Relaxed structures: P42/ncm AuI(001) on Pca21 ZrO2(110)

6 cells of AuI(001) on 3 of ZrO2(110), with [100] along [1-11]; the film is strained by +4.2% and −2.5% in the plane and −0.7% along its normal. The learned potential PET-MAD placed the film on the substrate, for up to three pairs of terminations. DFT then relaxed up to 6 Å on each side of the interface, with the rest of the substrate held and the rest of the film rigid, and the same atoms of each slab alone.

The interface (36 Au, 36 I, 120 O and 60 Zr atoms), relaxed in r2SCAN+rVV10:
252
Lattice="5.0854 7.3101 0 -10.1708 7.3101 0 0 0 51.2" pbc="T T F"
O -3.87 3.359 6.802
O 1.215 3.359 6.802
O -6.729 7.774 6.834
O -1.644 7.774 6.834
O 3.441 7.774 6.834
O -3.87 10.669 6.802
O -1.233 3.262 7.009
O -6.319 10.572 7.009
O -1.233 10.572 7.009
Zr -0.067 1.582 7.283
Zr -5.048 4.946 7.25
Zr 0.037 4.946 7.25
O -9.315 6.869 7.344
O -4.23 6.869 7.344
O 0.856 6.869 7.344
Zr -5.152 8.892 7.283
Zr -0.067 8.892 7.283
Zr -5.048 12.256 7.25
O -6.859 5.369 8.163
O -1.773 5.369 8.163
O 3.312 5.369 8.163
Zr -2.532 3.383 8.587
Zr -7.601 7.21 8.599
Zr -2.515 7.21 8.599
Zr 2.57 7.21 8.599
Zr -7.617 10.693 8.587
Zr -2.532 10.693 8.587
O -8.891 9.002 8.911
O -3.805 9.002 8.911
O 1.28 9.002 8.911
O -1.24 1.618 9.031
O -4.314 4.556 9.024
O 0.772 4.556 9.024
O -6.326 8.928 9.031
O -1.24 8.928 9.031
O -4.314 11.866 9.024
O -8.907 6.861 10.404
O -3.821 6.861 10.404
O 1.264 6.861 10.404
O -1.823 3.972 10.453
O -6.909 11.282 10.453
O -1.823 11.282 10.453
O -6.36 6.755 10.568
O -1.275 6.755 10.568
O 3.811 6.755 10.568
Zr 0.03 1.262 10.719
Zr -5.055 8.573 10.719
Zr 0.03 8.573 10.719
Zr -5.103 5.088 10.863
Zr -0.018 5.088 10.863
Zr -5.103 12.398 10.863
O 0.712 3.098 11.318
O -4.373 10.408 11.318
O 0.712 10.408 11.318
O -1.833 1.59 11.77
O -6.919 8.9 11.77
O -1.833 8.9 11.77
Zr -7.62 6.93 12.282
Zr -2.534 6.93 12.282
Zr 2.551 6.93 12.282
Zr -2.534 3.395 12.407
Zr -7.62 10.706 12.407
Zr -2.534 10.706 12.407
O -3.814 5.247 12.533
O 1.272 5.247 12.533
O -3.814 12.557 12.533
O -9.462 8.007 12.628
O -4.376 8.007 12.628
O 0.709 8.007 12.628
O -6.357 5.114 12.661
O -1.271 5.114 12.661
O -6.357 12.424 12.661
O -3.814 3.077 14.079
O 1.272 3.077 14.079
O -6.919 7.495 14.111
O -1.833 7.495 14.111
O 3.252 7.494 14.111
O -3.814 10.387 14.079
O -1.271 2.944 14.206
O -6.357 10.254 14.206
O -1.271 10.254 14.206
Zr -5.077 4.796 14.333
Zr 0.008 4.796 14.333
Zr -5.077 12.106 14.333
Zr 0.008 1.261 14.458
Zr -5.077 8.571 14.458
Zr 0.008 8.571 14.458
O -4.376 6.601 14.97
O 0.709 6.601 14.97
O -4.376 13.911 14.97
O -6.919 5.098 15.422
O -1.834 5.098 15.422
O 3.252 5.098 15.422
Zr -2.534 3.129 15.934
Zr -7.62 10.439 15.934
Zr -2.535 10.439 15.934
Zr -7.62 6.904 16.059
Zr -2.534 6.904 16.059
Zr 2.551 6.904 16.059
O -8.899 8.756 16.186
O -3.814 8.756 16.186
O 1.272 8.756 16.186
O -1.271 1.312 16.313
O -4.376 4.205 16.28
O 0.709 4.205 16.28
O -6.357 8.623 16.313
O -1.271 8.623 16.313
O -4.376 11.515 16.28
O -8.899 6.585 17.731
O -3.814 6.585 17.731
O 1.272 6.585 17.731
O -1.833 3.693 17.763
O -6.919 11.003 17.763
O -1.833 11.003 17.763
O -6.357 6.452 17.858
O -1.271 6.452 17.858
O 3.814 6.452 17.858
Zr 0.008 0.994 17.985
Zr -5.077 8.304 17.985
Zr 0.008 8.304 17.985
Zr -5.077 4.769 18.11
Zr 0.008 4.769 18.11
Zr -5.077 12.079 18.11
O 0.709 2.799 18.622
O -4.376 10.109 18.622
O 0.709 10.109 18.622
O -6.913 8.601 19.079
O -1.823 8.606 19.084
O 3.257 8.604 19.077
Zr -7.643 6.611 19.54
Zr -2.558 6.616 19.546
Zr 2.53 6.618 19.542
Zr -2.522 3.126 19.683
Zr -7.602 10.429 19.68
Zr -2.517 10.433 19.689
O -3.815 4.951 19.821
O 1.269 4.952 19.824
O -3.817 12.259 19.826
O -9.449 7.724 19.939
O -4.366 7.725 19.94
O 0.724 7.728 19.943
O -6.36 4.825 19.992
O -1.276 4.835 19.982
O -6.363 12.139 19.986
O 1.287 2.785 21.349
O -3.797 2.795 21.363
O -6.866 7.112 21.381
O -1.774 7.129 21.382
O 3.316 7.127 21.379
O -3.799 10.092 21.36
O -1.272 2.699 21.477
O -6.362 9.995 21.489
O -1.278 10.003 21.511
Zr 0 1.01 21.802
Zr -5.067 4.494 21.798
Zr 0.023 4.509 21.753
Zr -5.085 8.306 21.806
Zr -0.003 8.313 21.803
Zr -5.073 11.8 21.768
O -4.315 6.329 22.245
O -4.331 13.635 22.249
O 0.782 6.331 22.252
O -1.678 4.833 23.012
O -6.784 12.133 23.025
Zr -2.599 2.828 23.124
Zr -7.71 10.127 23.118
Zr -2.626 10.124 23.145
O -1.687 12.133 23.06
Zr -7.614 6.73 23.174
Zr -2.515 6.741 23.19
Zr 2.581 6.749 23.177
O -8.862 8.442 23.361
O -3.779 8.447 23.371
O 1.312 8.458 23.351
O 0.872 3.921 23.535
O -1.317 1.046 23.573
O -4.188 3.932 23.568
O -6.399 8.302 23.577
O -1.314 8.31 23.605
O -4.221 11.231 23.552
I -4.875 13.177 25.924
I -4.33 6.351 25.959
I -0.675 4.013 26.094
I 1.452 7.588 26.246
I -7.076 9.475 26.293
I -1.523 10.286 26.263
Au -4.307 7.993 28.029
Au -4.769 11.588 28.066
Au -3.995 4.941 28.162
Au -1.446 8.509 28.189
Au -1.88 12.009 28.203
Au -5.189 14.464 28.189
Au -0.581 2.669 28.341
Au -1.104 5.495 28.255
Au -7.319 7.75 28.284
Au 1.56 9.19 28.366
Au -7.747 10.77 28.441
Au 1.985 6.309 28.459
I -4.492 9.78 29.96
I -3.854 3.527 30.373
I -7.125 6.172 30.371
I -1.302 7.063 30.371
I -0.382 1.146 30.479
I 2.191 4.856 30.642
I -0.808 4.207 33.117
I -4.198 6.644 33.117
I 1.735 7.862 33.117
I -7.589 9.08 33.117
I -1.656 10.299 33.117
I -5.046 12.736 33.117
Au -2.295 3.91 35.256
Au 0.671 4.516 35.261
Au -5.685 6.347 35.256
Au -2.72 6.952 35.261
Au 0.248 7.565 35.256
Au 3.213 8.171 35.261
Au -9.075 8.784 35.256
Au -6.11 9.389 35.261
Au -3.142 10.002 35.256
Au -0.177 10.607 35.261
Au -6.532 12.439 35.256
Au -3.567 13.044 35.261
I -0.386 1.167 37.398
I -3.776 3.604 37.398
I 2.156 4.822 37.398
I -7.167 6.041 37.398
I -1.234 7.259 37.398
I -4.624 9.696 37.398
I -0.812 4.212 40.087
I -4.202 6.649 40.087
I 1.731 7.867 40.087
I -7.592 9.085 40.087
I -1.659 10.303 40.087
I -5.05 12.74 40.087
Au -0.604 2.682 42.221
Au -3.995 5.119 42.221
Au -1.026 5.742 42.218
Au 1.938 6.337 42.221
Au -7.385 7.556 42.221
Au -4.416 8.179 42.218
Au -1.452 8.774 42.221
Au 1.517 9.397 42.218
Au -7.806 10.616 42.218
Au -4.842 11.211 42.221
Au -1.873 11.834 42.218
Au -5.263 14.271 42.218
I -0.396 1.167 44.367
I -3.786 3.604 44.367
I 2.147 4.822 44.367
I -7.176 6.041 44.367
I -1.243 7.259 44.367
I -4.634 9.696 44.367

The strained slab of P42/ncm AuI(001) alone (36 Au and 36 I atoms), relaxed in r2SCAN+rVV10:
72
Lattice="5.0854 7.3101 0 -10.1708 7.3101 0 0 0 32" pbc="T T F"
I -0.816 4.221 6.907
I -4.206 6.657 6.907
I 1.727 7.876 6.907
I -7.596 9.094 6.907
I -1.663 10.312 6.907
I -5.054 12.749 6.907
Au -0.601 2.705 9.04
Au -3.991 5.141 9.04
Au -1.024 5.738 9.04
Au 1.942 6.36 9.04
Au -7.381 7.578 9.04
Au -4.415 8.174 9.04
Au -1.449 8.796 9.04
Au 1.518 9.393 9.04
Au -7.805 10.611 9.04
Au -4.839 11.233 9.04
Au -1.872 11.829 9.04
Au -5.262 14.266 9.04
I -0.385 1.176 11.159
I -3.776 3.613 11.159
I 2.157 4.831 11.159
I -7.166 6.05 11.159
I -1.233 7.268 11.159
I -4.623 9.705 11.159
I -0.805 4.231 13.855
I -4.195 6.668 13.855
I 1.738 7.887 13.855
I -7.585 9.105 13.855
I -1.652 10.323 13.855
I -5.043 12.76 13.855
Au -2.291 3.935 15.994
Au 0.674 4.54 15.999
Au -5.682 6.372 15.994
Au -2.716 6.977 15.999
Au 0.251 7.59 15.994
Au 3.217 8.195 15.999
Au -9.072 8.808 15.994
Au -6.107 9.414 15.999
Au -3.139 10.027 15.994
Au -0.174 10.632 15.999
Au -6.529 12.463 15.994
Au -3.564 13.069 15.999
I -0.383 1.192 18.136
I -3.773 3.629 18.136
I 2.16 4.847 18.136
I -7.163 6.065 18.136
I -1.231 7.284 18.136
I -4.621 9.72 18.136
I -0.808 4.236 20.825
I -4.199 6.673 20.825
I 1.734 7.891 20.825
I -7.589 9.11 20.825
I -1.656 10.328 20.825
I -5.046 12.765 20.825
Au -0.601 2.707 22.959
Au -3.991 5.144 22.959
Au -1.022 5.767 22.956
Au 1.942 6.362 22.959
Au -7.382 7.58 22.959
Au -4.412 8.203 22.956
Au -1.449 8.799 22.959
Au 1.52 9.422 22.956
Au -7.803 10.64 22.956
Au -4.839 11.235 22.959
Au -1.87 11.858 22.956
Au -5.26 14.295 22.956
I -0.393 1.192 25.105
I -3.783 3.629 25.105
I 2.15 4.847 25.105
I -7.173 6.065 25.105
I -1.24 7.284 25.105
I -4.63 9.72 25.105

The interface (36 Au, 36 I, 120 O and 60 Zr atoms), relaxed in r2SCAN+rVV10:
252
Lattice="5.0854 7.3101 0 -10.1708 7.3101 0 0 0 51.84" pbc="T T F"
O -7.349 5.507 6.665
O -2.263 5.507 6.665
O 2.822 5.507 6.665
Zr -2.732 3.627 7.432
Zr 2.353 3.627 7.432
Zr -2.732 10.938 7.432
O -1.233 1.583 7.535
O -6.318 8.893 7.535
O -1.233 8.893 7.535
Zr -7.548 7.285 7.596
Zr -2.463 7.285 7.596
Zr 2.623 7.285 7.596
O -8.799 8.977 7.553
O -3.714 8.977 7.553
O 1.371 8.977 7.553
O -4.513 4.38 7.696
O 0.573 4.38 7.696
O -4.513 11.69 7.696
O -1.921 4.057 9.135
O -8.927 6.842 9.053
O -3.842 6.842 9.053
O 1.244 6.842 9.053
O -7.006 11.367 9.135
O -1.921 11.367 9.135
Zr 0.017 1.344 9.17
O -6.351 6.774 9.228
O -1.265 6.774 9.228
O 3.82 6.774 9.228
Zr -5.069 8.654 9.17
Zr 0.017 8.654 9.17
Zr -5.078 5.056 9.491
Zr 0.008 5.056 9.491
Zr -5.078 12.366 9.491
O 0.665 3.089 10.014
O -4.421 10.399 10.014
O 0.665 10.399 10.014
O -1.873 1.618 10.379
O -6.958 8.928 10.379
O -1.873 8.928 10.379
Zr -7.651 6.98 10.967
Zr -2.566 6.98 10.967
Zr 2.52 6.98 10.967
Zr -2.551 3.383 11.097
Zr -7.636 10.694 11.097
Zr -2.551 10.694 11.097
O -3.811 5.254 11.204
O 1.275 5.254 11.204
O -3.811 12.564 11.204
O -6.359 5.104 11.32
O -1.274 5.104 11.32
O -9.469 8.011 11.274
O -4.384 8.011 11.274
O 0.701 8.011 11.274
O -6.359 12.414 11.32
O -3.814 3.077 12.736
O 1.272 3.077 12.736
O -3.814 10.387 12.736
O -6.919 7.495 12.769
O -1.833 7.495 12.769
O 3.252 7.494 12.769
O -1.271 2.944 12.864
O -6.357 10.254 12.864
O -1.271 10.254 12.864
Zr -5.077 4.796 12.99
Zr 0.008 4.796 12.99
Zr -5.077 12.106 12.99
Zr 0.008 1.261 13.115
Zr -5.077 8.571 13.115
Zr 0.008 8.571 13.115
O -4.376 6.601 13.627
O 0.709 6.601 13.627
O -4.376 13.911 13.627
O -6.919 5.098 14.08
O -1.834 5.098 14.08
O 3.252 5.098 14.08
Zr -2.534 3.129 14.592
Zr -7.62 10.439 14.592
Zr -2.535 10.439 14.592
Zr -7.62 6.904 14.717
Zr -2.534 6.904 14.717
Zr 2.551 6.904 14.717
O -8.899 8.756 14.843
O -3.814 8.756 14.843
O 1.272 8.756 14.843
O -4.376 4.205 14.938
O 0.709 4.205 14.938
O -4.376 11.515 14.938
O -1.271 1.312 14.971
O -6.357 8.623 14.971
O -1.271 8.623 14.971
O -1.833 3.693 16.421
O -8.899 6.585 16.388
O -3.814 6.585 16.388
O 1.272 6.585 16.388
O -6.919 11.003 16.421
O -1.833 11.003 16.421
O -6.357 6.452 16.516
O -1.271 6.452 16.516
O 3.814 6.452 16.516
Zr 0.008 0.994 16.642
Zr -5.077 8.304 16.642
Zr 0.008 8.304 16.642
Zr -5.077 4.769 16.767
Zr 0.008 4.769 16.767
Zr -5.077 12.079 16.767
O 0.709 2.799 17.28
O -4.376 10.109 17.28
O 0.709 10.109 17.28
O -6.919 8.607 17.732
O -1.833 8.607 17.732
O 3.252 8.607 17.732
Zr -7.62 6.637 18.244
Zr -2.534 6.637 18.244
Zr 2.551 6.637 18.244
Zr -2.534 3.102 18.369
Zr -7.62 10.412 18.369
Zr -2.534 10.412 18.369
O -3.814 4.954 18.495
O 1.271 4.954 18.495
O -3.814 12.264 18.495
O -6.357 4.821 18.623
O -1.271 4.821 18.623
O -9.462 7.713 18.59
O -4.376 7.713 18.59
O 0.709 7.713 18.59
O -6.357 12.131 18.623
O -3.813 2.787 20.038
O 1.272 2.782 20.032
O -3.811 10.092 20.036
O -6.928 7.197 20.083
O -1.845 7.204 20.083
O 3.238 7.199 20.082
O -1.266 2.643 20.158
O -6.349 9.95 20.154
O -1.264 9.952 20.161
Zr -5.09 4.511 20.267
Zr -0.005 4.508 20.263
Zr -5.087 11.815 20.267
Zr -0.015 0.929 20.394
Zr -5.096 8.238 20.397
Zr -0.013 8.24 20.396
O -4.418 6.286 20.977
O 0.662 6.283 20.978
O -4.431 13.592 20.981
O -1.871 4.811 21.33
O 3.214 4.803 21.329
O -1.877 12.113 21.335
Zr -2.529 2.848 21.89
Zr -7.615 10.151 21.881
Zr -2.527 10.155 21.891
O -8.886 8.426 22.138
O -3.802 8.432 22.148
O 1.286 8.426 22.142
O 0.644 3.844 22.211
O -4.442 3.857 22.221
Zr -7.611 6.546 22.167
Zr 2.565 6.546 22.155
Zr -2.522 6.551 22.164
O -4.438 11.155 22.223
O -1.289 1.051 22.304
O -6.374 8.367 22.307
O -1.284 8.36 22.313
O -1.929 3.554 23.648
O -7.033 10.845 23.654
O -1.933 10.839 23.671
Zr 0.072 0.595 23.764
O -6.279 6.238 23.785
O -1.193 6.243 23.816
O 3.886 6.237 23.799
O -3.796 6.281 23.776
O 1.285 6.253 23.773
Zr -5.022 7.92 23.773
Zr 0.081 7.907 23.772
O -3.796 13.586 23.792
Zr -5.226 4.305 23.948
Zr -0.135 4.317 23.928
Zr -5.244 11.61 23.942
O 0.31 2.389 24.642
O 0.348 9.719 24.633
O -4.782 9.706 24.674
I -4.089 5.918 26.796
I 1.777 7.527 26.837
I -7.706 8.154 26.784
I -1.964 9.613 26.94
I -0.807 3.784 27.142
I -5.331 12.009 27.13
Au -7.828 9.736 28.895
Au 1.835 5.976 28.978
Au -7.483 6.727 28.974
Au -4.545 7.311 29.043
Au 1.457 8.938 29.022
Au -4.908 10.225 29.003
Au -0.569 2.066 29.101
Au -4.103 4.525 29.054
Au -1.537 8.236 29.137
Au -2.021 11.095 29.109
Au -5.389 13.767 29.068
Au -1.1 5.354 29.18
I 2.127 4.17 30.858
I -3.829 3.056 31.221
I -7.339 5.338 31.21
I -4.78 8.816 31.208
I -0.454 0.582 31.263
I -1.241 6.812 31.344
I -0.888 3.592 33.921
I -4.278 6.029 33.921
I 1.655 7.247 33.921
I -7.668 8.466 33.921
I -1.735 9.684 33.921
I -5.125 12.121 33.921
Au -2.374 3.296 36.06
Au 0.591 3.901 36.065
Au -5.764 5.732 36.06
Au -2.799 6.337 36.065
Au 0.169 6.95 36.06
Au 3.134 7.556 36.065
Au -9.155 8.169 36.06
Au -6.189 8.774 36.065
Au -3.222 9.387 36.06
Au -0.256 9.992 36.065
Au -6.612 11.824 36.06
Au -3.647 12.429 36.065
I -0.466 0.553 38.202
I -3.856 2.989 38.202
I 2.077 4.208 38.202
I -7.246 5.426 38.202
I -1.313 6.644 38.202
I -4.704 9.081 38.202
I -0.891 3.597 40.892
I -4.282 6.034 40.892
I 1.651 7.252 40.892
I -7.672 8.47 40.892
I -1.739 9.689 40.892
I -5.129 12.125 40.892
Au -0.684 2.067 43.026
Au -4.074 4.504 43.026
Au -1.105 5.127 43.023
Au 1.859 5.723 43.026
Au -7.465 6.941 43.026
Au -4.495 7.564 43.023
Au -1.532 8.159 43.026
Au 1.438 8.782 43.023
Au -7.886 10.001 43.023
Au -4.922 10.596 43.026
Au -1.953 11.219 43.023
Au -5.343 13.656 43.023
I -0.475 0.553 45.171
I -3.866 2.989 45.171
I 2.067 4.208 45.171
I -7.256 5.426 45.171
I -1.323 6.644 45.171
I -4.713 9.081 45.171
